Relaxed structures: amorphous Ta70La15Sc15 oxide

A learned potential made each cell by melting and quenching, and DFT then relaxed it at 0 K.

A cell of the glass, with its volume free (La5O70Sc5Ta22), relaxed in r2SCAN+rVV10:
102
Lattice="11.1834 0 0 0 11.1834 0 0 0 11.1834" pbc="T T T"
La 3.491 11.023 0.175
O 0.693 4.254 0.337
O 4.632 3.784 0.458
O 5.93 6.171 0.636
O 2.111 8.313 0.645
O 10.69 7.732 0.67
Ta 9.002 8.828 0.996
O 8.355 10.595 1.023
O 2.746 5.145 1.235
Sc 0.965 6.187 1.159
O 2.508 1.8 1.335
O 7.038 2.423 1.339
O 9.426 3.459 1.329
O 4.475 9.339 1.441
Sc 8.784 1.247 1.543
O 10.937 1.262 1.585
Ta 4.57 5.413 1.758
O 7.314 8.507 2.046
O 2.042 10.459 2.155
O 8.571 6.205 2.375
O 5.834 0.331 2.522
O 3.904 7.064 2.486
Ta 2.866 8.648 2.54
Ta 1.296 1.071 2.613
O 0.062 5.204 2.711
Ta 5.946 9.716 2.728
Ta 9.438 4.703 2.821
O 1.128 7.65 2.848
O 9.782 8.906 2.865
O 5.335 4.403 3.033
O 8.572 0.838 3.612
O 1.184 2.552 3.831
O 8.185 3.502 3.808
O 4.271 9.45 3.8
O 11.151 11.043 3.826
La 6.021 2.337 3.889
Ta 0.119 8.96 4.045
O 5.986 6.972 4.365
La 8.168 7.532 4.37
O 6.878 9.589 4.441
O 2.417 0.52 4.504
O 2.059 9.038 4.491
O 3.98 2.944 4.844
O 9.684 5.106 4.794
O 3.253 5.915 4.756
Ta 9.684 0.432 5.011
La 0.985 5.679 5.008
O 10.665 7.572 5.038
Ta 2.381 2.405 5.432
Ta 3.371 10.306 5.393
O 4.958 0.165 5.6
Ta 4.668 6.667 5.639
Ta 8.791 3.584 5.706
O 10.056 2.13 5.768
O 10.585 9.932 5.823
O 7.101 2.908 6.076
O 1.54 3.822 6.22
O 4.659 8.648 6.174
Sc 6.446 10.224 6.311
O 8.405 10.967 6.292
O 5.641 5.517 6.672
O 2.827 1.338 7.047
O 8.61 8.191 6.952
O 2.719 9.851 7.089
O 8.594 4.717 7.184
O 3.308 6.923 7.327
O 0.528 6.035 7.494
Ta 9.602 9.644 7.553
O 4.924 3.079 7.747
Sc 6.616 4.275 7.838
O 6.08 0.58 7.928
Ta 3.987 8.716 8.142
O 6.027 9.132 8.05
O 10.647 0.161 8.212
Ta 4.344 1.45 8.173
Ta 1.972 6.246 8.622
La 9.511 6.4 8.696
O 10.684 8.621 8.739
O 8.309 10.273 8.912
O 7.068 6.044 9.031
O 2.238 8.228 9.131
O 4.241 10.454 9.159
O 2.614 4.698 9.394
Ta 6.513 10.479 9.432
O 4.679 7.468 9.522
O 6.888 3.298 9.688
O 9.767 4.323 9.661
Ta 10.975 0.39 9.987
O 3.914 1.946 9.992
O 0.752 2.063 10.132
O 0.74 6.602 10.146
O 1.439 10.519 10.232
Ta 6.386 7.193 10.332
Ta 0.741 8.614 10.51
O 9.463 1.454 10.646
O 5.999 0.638 10.738
O 8.313 7.69 10.729
O 6.266 9.137 10.693
Ta 10.462 3.222 10.885
Ta 5.955 2.552 11.03
O 10.396 9.924 10.984
Sc 2.582 3.493 11.052

A cell of the glass, with its volume free (La5O70Sc5Ta22), relaxed in r2SCAN+rVV10:
102
Lattice="11.2037 0 0 0 11.2037 0 0 0 11.2037" pbc="T T T"
O 1.21 8.997 0.004
O 9.801 9.603 0.085
O 5.756 4.492 0.443
O 0.162 5.388 0.362
O 10.278 0.925 0.643
La 9.603 3.425 0.651
O 4.364 10.685 0.745
Ta 8.583 11.03 0.718
O 4.217 2.06 1.091
O 5.5 8.212 1.101
O 7.831 1.584 1.187
O 6.812 10.502 1.211
Ta 5.942 1.143 1.523
O 2.945 4.396 1.515
Sc 6.791 6.544 1.495
O 1.886 6.935 1.591
Ta 1.52 8.743 1.945
O 0.86 10.638 1.853
Ta 1.298 5.104 1.971
Ta 4.762 4.109 2.087
O 8.157 4.985 2.086
O 0.313 3.516 2.163
O 8.106 7.744 2.399
Sc 4.967 9.661 2.576
O 9.179 10.556 2.576
O 6.086 2.757 2.706
O 5.332 5.742 2.667
O 3.061 9.188 2.83
O 11.114 8.299 2.927
La 11.174 1.286 3.036
O 5.383 0.427 3.18
O 9.246 2.765 3.171
Ta 9.319 8.822 3.31
Ta 8.596 4.349 3.801
O 1.388 5.553 3.872
O 4.17 3.682 4.01
O 9.909 5.682 4.175
O 5.921 9.029 4.154
O 1.597 2.047 4.418
Ta 5.435 2.242 4.744
O 6.948 4.138 4.721
O 10.058 0.583 4.959
O 3.941 7.067 5.018
Sc 3.176 5.249 5.115
O 9.229 8.966 5.09
O 7.199 1.431 5.187
O 4.083 1.167 5.4
Ta 0.172 6.24 5.421
Ta 5.436 8.071 5.624
O 6.658 6.699 5.716
O 0.492 7.983 5.715
O 9.299 3.428 5.837
Ta 2.156 1.473 6.049
Ta 8.857 1.481 6.02
O 2.181 10.661 6.064
O 5.342 3.108 6.448
O 1.64 5.599 6.4
Sc 6.35 4.955 6.462
O 10.081 5.809 6.817
La 10.903 9.963 6.78
O 0.394 1.314 6.894
O 2.779 3.113 6.872
O 4.295 5.315 6.867
O 6.739 9.051 6.89
O 4.205 8.818 7.068
O 8.847 11.118 7.152
Ta 9.461 4.259 7.699
Ta 3.092 10.226 7.728
O 6.483 0.408 8.025
O 8.614 2.362 7.952
O 2.6 0.863 8.137
O 0.077 3.661 8.055
Ta 4.102 3.751 8.142
O 7.646 4.993 8.069
La 2.815 6.937 8.226
Ta 7.642 9.916 8.182
O 1.731 9.191 8.295
O 9.235 8.849 8.413
O 5.874 3.114 8.788
Sc 0.844 1.69 8.853
O 2.463 4.704 9.031
Ta 7.146 1.66 9.233
O 4.999 5.357 9.159
O 0.62 6.633 9.19
O 11.148 11.15 9.282
O 4.152 10.631 9.471
O 9.799 4.963 9.551
O 3.592 2.6 9.66
Ta 0.641 4.733 9.661
O 6.686 9.175 9.726
Ta 6.638 4.822 9.937
O 8.243 0.212 9.986
O 3.966 7.995 9.99
La 9.833 7.409 10.097
O 7.809 3.291 10.307
O 0.446 2.987 10.458
Ta 3.735 1.032 10.635
O 5.83 1.196 10.631
O 7.535 6.322 10.708
Ta 5.082 9.198 10.714
O 1.884 0.698 10.846
Ta 0.327 10.702 11.087

A cell of the glass, with its volume free (La4O67Sc4Ta22), relaxed in r2SCAN+rVV10:
97
Lattice="11.0165 0 0 0 11.0165 0 0 0 11.0165" pbc="T T T"
O 1.822 6.913 0.232
Ta 5.333 9.02 0.236
O 5.772 5.904 0.571
Ta 1.618 8.775 0.634
O 9.192 10.532 0.735
O 0.786 10.591 0.653
O 4.931 3.119 0.807
O 10.624 8.138 0.767
Ta 2.896 2.58 1.038
Ta 8.826 8.744 0.986
O 3.471 9.276 0.976
Ta 5.823 1.513 1.145
Ta 10.595 0.871 1.344
O 3.862 0.958 1.334
O 1.089 2.111 1.333
O 10.553 5.175 1.315
O 5.838 10.555 1.283
O 9.15 2.385 1.443
O 2.816 4.508 1.359
O 8.121 6.72 1.494
O 5.543 8.014 1.919
Ta 6.252 6.346 2.506
Ta 9.357 5.592 2.631
O 7.518 4.722 2.748
O 8.41 8.996 2.741
O 1.546 9.089 2.743
O 6.551 1.869 2.768
O 2.196 6.464 3.018
La 3.759 10.453 3.139
O 10.51 0.544 3.164
O 3.094 2.681 3.238
Sc 8.252 2.798 3.265
Ta 2.989 4.781 3.254
O 4.795 5.485 3.268
O 9.865 7.072 3.63
O 9.644 4.261 3.964
O 1.35 4.207 4.092
O 6.933 7.244 4.087
Ta 1.79 7.919 4.199
O 5.531 9.935 4.371
O 3.556 8.274 4.62
O 2.075 0.499 4.652
Ta 8.624 8.377 4.657
O 9.487 9.991 4.891
Ta 2.113 2.516 5.047
Ta 0.104 0.084 5.068
O 8.443 1.998 5.052
O 0.281 2.086 5.086
O 3.669 4.241 5.174
O 0.962 6.564 5.307
Sc 10.929 4.752 5.475
Ta 5.41 8.51 5.534
O 0.879 9.138 5.499
O 9.538 7.528 6.113
O 7.275 8.73 6.074
O 5.153 6.544 6.182
O 6.627 3.868 6.405
O 3.273 2.052 6.54
Ta 4.914 4.759 6.486
O 1.376 3.863 6.553
Ta 8.024 2.603 6.717
O 10.716 0.302 6.831
O 9.712 3.592 7.014
Ta 0.479 7.595 7.013
O 6.961 1.005 7.054
O 4.756 9.25 7.051
O 10.973 5.838 7.551
O 2.227 7.784 7.625
O 4.116 4.445 8.101
La 8.264 8.176 8.155
Ta 0.405 3.922 8.26
O 10.585 8.653 8.287
Ta 3.278 1.852 8.432
O 2.811 0.081 8.543
O 1.18 2.224 8.518
Sc 3.46 9.091 8.59
O 8.175 2.244 8.73
O 5.093 1.702 8.822
O 6.741 6.28 8.834
Ta 6.81 0.581 8.921
O 8.225 10.384 8.9
La 0.271 10.878 9.003
O 1.426 4.978 9.478
O 10.091 4.015 9.742
O 5.561 10.247 9.665
O 1.779 9.172 9.843
O 4.393 7.883 9.955
O 9.169 6.746 10.056
O 2.948 2.732 10.193
La 3.637 5.57 10.239
O 10.253 1.43 10.396
Ta 8.87 2.752 10.478
Ta 7.399 6.071 10.515
Sc 0.033 6.065 10.642
O 7.164 1.446 10.757
O 7.738 4.256 10.842
O 7.227 8.353 10.818

A cell of the glass, with its volume free (La5O70Sc5Ta22), relaxed in r2SCAN+rVV10:
102
Lattice="11.3482 0 0 0 11.3482 0 0 0 11.3482" pbc="T T T"
Sc 6.15 2.203 0.268
O 9.495 2.676 0.254
O 4.363 3.242 0.338
O 0.068 8.568 0.29
O 9.963 0.033 0.365
O 7.041 4.173 0.617
Sc 3.596 7.686 0.801
O 1.771 3.82 0.884
O 4.336 5.762 1.248
O 4.251 9.574 1.329
Ta 7.742 8.072 1.413
O 7.439 1.178 1.452
Ta 9.259 1.345 1.629
La 10.89 4.178 1.571
Ta 3.389 4.153 1.683
O 11.24 6.483 1.777
Sc 6.263 5.466 1.925
O 9.47 8.763 1.921
O 0.738 10.402 1.92
O 0.072 1.738 1.963
O 5.915 7.733 2.033
O 8.097 6.326 2.079
O 2.156 8.045 2.193
Ta 0.332 8.239 2.172
O 7.336 9.822 2.483
Ta 5.376 9.791 2.75
O 4.233 2.957 2.895
O 9.44 2.817 2.996
O 9.791 0.007 3.112
O 5.112 0.256 3.161
Ta 0.662 0.551 3.235
O 3.039 5.247 3.42
O 2.394 1.109 3.451
Ta 9.042 9.675 3.723
O 6.667 4.938 3.806
O 0.596 4.116 3.868
O 10.854 8.885 3.942
O 9.728 5.196 4.092
Ta 4.224 1.612 4.287
Ta 8.126 6.067 4.338
O 8.212 7.941 4.255
O 4.868 9.161 4.435
Ta 10.223 3.297 4.726
Ta 1.73 5.397 4.663
O 1.26 7.219 4.668
O 11.244 1.675 4.781
O 0.935 10.632 4.883
O 5.808 2.377 5.006
O 8.181 10.436 5.203
O 8.593 3.013 5.522
O 3.796 0.135 5.566
O 3.093 2.714 5.555
Ta 0.922 8.899 5.623
Ta 6.8 3.72 5.987
O 7.73 5.544 6.092
O 2.803 9.083 6.229
Ta 4.653 9.861 6.263
O 11.027 4.249 6.366
O 2.399 5.218 6.374
O 10.685 8.215 6.443
O 5.168 4.667 6.509
La 1.517 0.99 6.611
O 6.31 8.83 6.682
O 5.947 11.28 6.836
Ta 3.615 3.794 7.148
Ta 7.654 10.286 7.104
O 9.545 10.788 7.353
O 6.99 2.822 7.523
O 0.826 9.811 7.487
O 11.107 1.884 8.01
O 4.336 2.287 7.995
O 1.858 3.089 8.008
Ta 0.004 3.797 8.146
O 8.34 8.721 8.131
Ta 10.277 9.059 8.148
O 4.363 9.368 8.215
O 2.08 7.603 8.348
O 2.625 0.119 8.442
Sc 6.055 1.349 8.598
Ta 2.503 9.593 8.611
O 7.502 11.277 8.775
O 3.633 4.767 8.894
La 6.37 7.48 8.907
O 9.67 3.709 9.056
O 10.528 7.583 9.227
O 0.807 5.192 9.318
La 9.457 1.082 9.417
O 7.3 5.45 9.4
Ta 2.657 6.275 9.492
O 10.775 10.282 9.611
O 7.384 2.462 10.019
La 3.001 2.043 10.081
O 4.221 7.242 10.135
O 5.1 1.093 10.342
Ta 8.261 4.257 10.403
O 2.081 9.634 10.422
Sc 11.188 6.667 10.799
O 1.178 0.826 10.87
O 7.458 8.062 10.968
O 9.659 5.364 11.155
O 1.952 6.612 11.203
Ta 0.396 10.565 11.266

A cell of the glass, with its volume free (La5O70Sc5Ta22), relaxed in r2SCAN+rVV10:
102
Lattice="11.302 0 0 0 11.302 0 0 0 11.302" pbc="T T T"
O 1.682 4.076 0.155
O 4.455 2.933 0.462
O 0.16 7.074 0.472
O 5.246 7.832 0.536
O 9.571 9.297 0.496
O 0.909 9.771 0.455
O 10.297 4.451 0.893
O 8.808 6.568 0.886
O 7.333 3.33 0.965
O 1.928 1.769 1.093
O 2.757 7.674 1.343
Ta 0.028 2.76 1.387
Ta 1.674 11.163 1.52
Ta 3.03 3.415 1.716
O 3.42 10.696 1.658
O 3.513 5.238 1.924
O 11.144 0.886 2.015
Sc 9.71 8.047 2.071
Ta 4.645 6.97 2.174
O 8.084 0.807 2.341
La 6.941 10.193 2.259
O 6.053 5.847 2.374
La 8.257 4.892 2.497
O 1.246 3.757 2.614
La 1.274 6.193 2.706
O 9.924 2.859 2.794
O 7.992 8.163 3.005
O 0.271 8.337 3.02
O 3.741 2.618 3.195
O 5.352 8.485 3.166
O 1.441 10.504 3.249
O 10.124 6.187 3.293
O 9.68 10.225 3.293
Ta 9.564 1.011 3.405
O 5.317 0.377 3.506
O 3.354 7.108 3.821
La 3.563 9.859 4.047
Ta 11.188 9.639 4.332
Ta 4.772 1.707 4.633
Sc 7.024 7.898 4.675
O 11.081 0.317 4.788
O 5.844 3.267 4.828
O 2.778 4.661 4.948
O 8.147 5.845 4.907
O 6.84 9.953 4.871
O 8.741 1.536 4.992
O 3.036 0.816 5.136
O 0.689 6.142 5.063
Ta 10.044 6.353 5.246
O 5.638 6.52 5.174
O 10.14 8.28 5.271
Ta 3.8 6.18 5.487
O 1.338 9.866 5.736
O 1.208 2.563 5.876
Ta 1.149 4.411 5.996
Sc 6.68 4.716 5.958
Ta 1.272 0.641 6.118
O 5.574 0.832 6.203
O 10.484 4.531 6.164
O 4.472 9.625 6.318
O 2.918 7.306 6.572
Ta 6.176 10.376 6.576
Sc 8.859 1.768 6.923
O 4.695 4.969 6.941
O 7.292 8.541 6.91
O 7.985 3.608 6.977
O 9.469 6.61 7.147
O 10.883 1.013 7.299
O 1.727 4.938 7.619
O 2.07 0.163 7.707
O 7.668 0.163 7.658
O 6.909 5.971 7.768
La 2.549 9.208 7.846
Sc 9.388 4.655 8.035
Ta 8.175 7.55 8.272
Ta 5.184 5.652 8.648
O 9.678 2.743 8.652
O 5.761 10.139 8.664
O 4.626 7.406 8.884
O 9.39 8.865 8.927
O 1.481 2.748 9.04
Ta 11.244 1.739 9.145
O 3.777 4.537 9.413
Ta 7.189 0.004 9.544
O 11.205 5.042 9.547
O 8.879 6.011 9.549
O 0.638 8.681 9.513
Ta 1.866 4.616 9.645
O 6.975 7.919 9.749
O 0.24 0.009 9.842
O 6.565 1.74 9.871
O 2.172 6.534 10.041
O 6.266 4.827 10.06
O 8.947 11.203 10.056
Ta 5.37 8.779 10.227
O 3.366 9.124 10.244
Ta 10.461 9.787 10.253
O 10.805 2.241 10.964
Ta 6.108 3.221 10.985
Ta 10.15 5.89 11.016
Ta 1.879 8.103 11.023
O 6.36 10.313 11.059

A cell of the glass, with its volume free (La4O67Sc4Ta22), relaxed in r2SCAN+rVV10:
97
Lattice="11.023 0 0 0 11.023 0 0 0 11.023" pbc="T T T"
O 3.877 0.761 0.029
Ta 2.007 4.222 0.156
O 1.62 6.67 0.215
O 9.327 10.853 0.236
Ta 5.317 2.104 0.541
O 4.284 6.92 0.566
O 0.982 2.834 0.739
O 10.771 8.673 0.944
O 3.336 9.182 0.866
O 6.999 1.417 1.093
O 7.75 6.707 1.341
O 1.248 0.025 1.401
O 5.324 3.675 1.57
O 2.769 4.712 1.738
Ta 3.212 10.981 1.688
Ta 6.659 5.148 1.826
O 5.936 8.923 1.833
Ta 0.758 7.351 1.928
O 9.877 1.661 1.973
O 7.954 3.781 2.014
La 8.222 8.937 2.067
O 10.667 5.997 2.264
Ta 4.374 8.036 2.276
O 4.831 0.914 2.371
Ta 8.17 1.837 2.579
Ta 0.698 1.883 2.624
O 2.646 1.51 2.824
O 5.234 6.214 2.831
O 2.499 7.256 2.752
O 3.418 9.792 3.163
O 7.842 0.097 3.443
O 0.78 3.553 3.352
O 0.152 8.416 3.617
O 7.362 5.597 3.794
La 2.907 4.998 3.986
O 0.388 1.026 4.219
La 9.851 4.669 4.16
O 4.804 8.137 4.224
Ta 4.204 1.392 4.251
O 8.466 2.672 4.255
O 5.765 2.586 4.425
O 7.302 8.565 4.366
Ta 6.245 6.874 4.679
O 0.853 5.876 4.762
O 5.401 10.884 4.934
O 3.177 2.819 4.973
Sc 3.598 9.437 5.222
O 2.977 0.333 5.332
Ta 0.41 7.594 5.269
Ta 7.274 10.366 5.276
O 9.595 6.798 5.515
O 4.677 6.002 5.553
O 2.293 7.904 5.712
O 9.191 10.091 5.722
Sc 1.458 1.694 5.819
Ta 7.083 2.874 5.795
O 0.246 3.372 6.087
O 7.472 1.117 6.154
O 8.38 4.314 6.225
O 7.023 6.764 6.392
O 2.454 5.289 6.77
O 0.592 0.284 6.987
O 0.028 8.459 7.026
O 4.412 8.594 6.989
O 6.736 9.715 7.027
Ta 8.662 6.044 7.108
O 5.986 3.378 7.186
Ta 3.761 6.731 7.153
Ta 10.235 10.204 7.272
Ta 1.091 4.255 7.519
O 10.552 5.508 7.587
O 2.049 2.597 7.784
O 4.046 0.272 8.164
O 8.882 0.19 8.253
Ta 5.278 9.948 8.279
O 4.853 5.918 8.368
O 8.767 7.384 8.516
O 7.746 5.197 8.71
O 2.558 7.193 8.674
Sc 5.965 4.321 8.955
Sc 2.815 1.494 9.263
La 0.147 7.158 9.26
O 10.231 9.5 9.276
O 1.165 4.714 9.427
O 4.689 8.702 9.556
O 6.506 10.696 9.595
O 1.05 0.694 9.828
Ta 8.338 10.257 9.797
O 5.935 2.559 9.924
O 1.621 9.118 10.146
Ta 8.011 6.52 10.272
O 3.402 3.217 10.402
Ta 3.192 7.865 10.406
O 9.657 5.967 10.645
O 7.93 8.529 10.566
Ta 0.317 10.339 10.799
O 6.552 5.256 10.864
